Relaxed crystal structures

Nb6RuPd (Pm-3), relaxed in PBEsol:
{"group": "Pm-3", "cell": {"a": 5.119}, "sites": [["Nb", "6f", 0.2469, 0, 0.5], ["Ru", "1a", 0, 0, 0], ["Pd", "1b", 0.5, 0.5, 0.5]]}

Sr2NiRh3 (R-3m), relaxed in r2SCAN:
{"group": "R-3m", "cell": {"a": 5.444, "c": 12.891}, "sites": [["Sr", "6c", 0, 0, 0.375], ["Ni", "3a", 0, 0, 0], ["Rh", "9d", 0.5, 0, 0.5]]}

Rh3CuAl2 (P-3m1), relaxed in r2SCAN:
{"group": "P-3m1", "cell": {"a": 4.184, "c": 5.147}, "sites": [["Cu", "1a", 0, 0, 0], ["Al", "2d", "1/3", "2/3", 0.3232], ["Rh", "1b", 0, 0, 0.5], ["Rh", "2d", "1/3", "2/3", 0.8266]]}
